Relaxed structures: Na(110) on Ga-ended Ti2GaC(0001) (211 MAX structure)

The metal film is strained to fit the substrate, and the learned potential PET-MAD placed it. DFT then relaxed the substrate's upper half and the film's two nearest planes, with the rest of the film rigid.

The substrate's slab alone (18 C, 18 Ga and 36 Ti atoms), relaxed in r2SCAN+rVV10:
72
Lattice="-1.5306 7.9532 0 -9.1835 0 0 0 0 33.6604" pbc="T T F"
Ti -7.654 0.883 5.5
Ti -4.593 0.883 5.5
Ti -1.531 0.883 5.5
Ti -9.184 3.534 5.5
Ti -6.123 3.534 5.5
Ti -3.062 3.534 5.5
Ti -7.654 6.185 5.5
Ti -4.593 6.185 5.5
Ti -1.531 6.185 5.5
C -6.124 0 6.615
C -3.062 0 6.615
C -0.001 0 6.615
C -7.654 2.651 6.615
C -4.593 2.651 6.615
C -1.532 2.651 6.615
C -9.185 5.302 6.615
C -6.124 5.302 6.615
C -3.062 5.302 6.615
Ti -9.185 1.767 7.781
Ti -6.123 1.767 7.781
Ti -3.062 1.767 7.781
Ti -7.654 4.418 7.781
Ti -4.593 4.418 7.781
Ti -1.532 4.418 7.781
Ti -9.185 7.069 7.781
Ti -6.124 7.069 7.781
Ti -3.062 7.069 7.781
Ga -7.653 0.884 9.957
Ga -4.592 0.884 9.957
Ga -1.531 0.884 9.957
Ga -9.184 3.535 9.957
Ga -6.122 3.535 9.957
Ga -3.061 3.535 9.957
Ga -7.653 6.186 9.957
Ga -4.592 6.186 9.957
Ga -1.531 6.186 9.957
Ti -3.062 1.773 12.14
Ti -4.596 4.426 12.149
Ti -3.059 7.07 12.142
Ti -9.189 1.759 12.153
Ti -6.123 1.757 12.158
Ti -7.666 4.418 12.15
Ti -1.544 4.411 12.153
Ti -9.174 7.066 12.168
Ti -6.136 7.073 12.153
C -9.171 0.001 13.286
C -3.066 0.005 13.274
C -7.655 2.645 13.268
C -1.55 2.645 13.288
C -4.59 2.66 13.261
C -9.187 5.287 13.291
C -6.137 5.309 13.267
C -3.072 5.309 13.283
C -7.651 7.944 13.313
Ti -4.562 0.908 14.431
Ti -1.538 0.86 14.429
Ti -9.203 3.495 14.433
Ti -6.122 3.546 14.414
Ti -4.614 6.214 14.426
Ti -1.528 6.178 14.421
Ti -7.63 0.899 14.477
Ti -3.087 3.557 14.472
Ti -7.665 6.156 14.49
Ga -2.565 2.035 16.631
Ga -5.269 2.208 16.637
Ga -7.732 3.632 16.594
Ga -1.391 4.499 16.586
Ga -3.113 6.772 16.576
Ga -9.334 7.073 16.639
Ga -9.208 1.347 16.68
Ga -5.34 5.004 16.652
Ga -6.712 7.463 16.663

The strained film alone (24 Na atoms), relaxed in r2SCAN+rVV10:
24
Lattice="-1.5306 7.9532 0 -9.1835 0 0 0 0 33.6604" pbc="T T F"
Na -2.99 0.408 19.087
Na -6.322 1.701 19.08
Na -3.764 4.358 19.094
Na -7.086 5.707 19.089
Na -9.615 3.068 19.18
Na -10.425 7.007 19.176
Na -3.514 2.37 22.095
Na -6.828 3.696 22.081
Na -4.279 6.354 22.084
Na -7.597 7.679 22.095
Na -9.383 1.053 22.151
Na -10.148 5.026 22.167
Na -3.284 0.382 25.195
Na -6.6 1.707 25.195
Na -0.733 3.033 25.195
Na -4.049 4.358 25.195
Na -7.365 5.684 25.195
Na -1.498 7.009 25.195
Na -0.35 1.044 28.171
Na -3.667 2.37 28.171
Na -6.983 3.695 28.171
Na -1.116 5.021 28.171
Na -4.432 6.346 28.171
Na -7.748 7.672 28.171

The substrate's slab alone (18 C, 18 Ga and 36 Ti atoms), relaxed in r2SCAN+rVV10:
72
Lattice="-1.5306 7.9532 0 -9.1835 0 0 0 0 33.6604" pbc="T T F"
Ti -7.654 0.883 5.5
Ti -4.593 0.883 5.5
Ti -1.531 0.883 5.5
Ti -9.184 3.534 5.5
Ti -6.123 3.534 5.5
Ti -3.062 3.534 5.5
Ti -7.654 6.185 5.5
Ti -4.593 6.185 5.5
Ti -1.531 6.185 5.5
C -6.124 0 6.615
C -3.062 0 6.615
C -0.001 0 6.615
C -7.654 2.651 6.615
C -4.593 2.651 6.615
C -1.532 2.651 6.615
C -9.185 5.302 6.615
C -6.124 5.302 6.615
C -3.062 5.302 6.615
Ti -9.185 1.767 7.781
Ti -6.123 1.767 7.781
Ti -3.062 1.767 7.781
Ti -7.654 4.418 7.781
Ti -4.593 4.418 7.781
Ti -1.532 4.418 7.781
Ti -9.185 7.069 7.781
Ti -6.124 7.069 7.781
Ti -3.062 7.069 7.781
Ga -7.653 0.884 9.957
Ga -4.592 0.884 9.957
Ga -1.531 0.884 9.957
Ga -9.184 3.535 9.957
Ga -6.122 3.535 9.957
Ga -3.061 3.535 9.957
Ga -7.653 6.186 9.957
Ga -4.592 6.186 9.957
Ga -1.531 6.186 9.957
Ti -9.184 1.767 12.141
Ti -6.122 1.767 12.141
Ti -3.061 1.767 12.141
Ti -7.653 4.418 12.141
Ti -4.592 4.418 12.141
Ti -1.531 4.418 12.141
Ti -9.184 7.069 12.141
Ti -6.122 7.069 12.141
Ti -3.061 7.069 12.141
C -6.122 0 13.272
C -3.061 0 13.272
C 0 0 13.272
C -7.653 2.651 13.272
C -4.592 2.651 13.272
C -1.53 2.651 13.272
C -9.183 5.302 13.272
C -6.122 5.302 13.272
C -3.061 5.302 13.272
Ti -7.652 0.883 14.435
Ti -4.591 0.883 14.435
Ti -1.53 0.883 14.435
Ti -9.183 3.534 14.435
Ti -6.122 3.534 14.435
Ti -3.061 3.534 14.435
Ti -7.653 6.185 14.435
Ti -4.591 6.185 14.435
Ti -1.53 6.185 14.435
Ga -9.184 1.767 16.573
Ga -6.123 1.767 16.573
Ga -3.062 1.767 16.573
Ga -7.654 4.418 16.573
Ga -4.593 4.418 16.573
Ga -1.532 4.418 16.573
Ga -9.184 7.069 16.573
Ga -6.123 7.069 16.573
Ga -3.062 7.069 16.573

The strained film alone (24 Na atoms), relaxed in r2SCAN+rVV10:
24
Lattice="-1.5306 7.9532 0 -9.1835 0 0 0 0 33.6604" pbc="T T F"
Na -6.464 0.989 18.766
Na -0.597 2.314 18.766
Na -3.913 3.64 18.766
Na -7.23 4.965 18.766
Na -1.362 6.291 18.766
Na -4.679 7.616 18.766
Na -0.214 0.326 21.742
Na -3.531 1.651 21.742
Na -6.847 2.977 21.742
Na -0.98 4.303 21.742
Na -4.296 5.628 21.742
Na -7.612 6.954 21.742
Na -6.464 0.989 24.719
Na -0.597 2.314 24.719
Na -3.913 3.64 24.719
Na -7.23 4.965 24.719
Na -1.362 6.291 24.719
Na -4.679 7.616 24.719
Na -0.214 0.326 27.695
Na -3.531 1.651 27.695
Na -6.847 2.977 27.695
Na -0.98 4.303 27.695
Na -4.296 5.628 27.695
Na -7.612 6.954 27.695
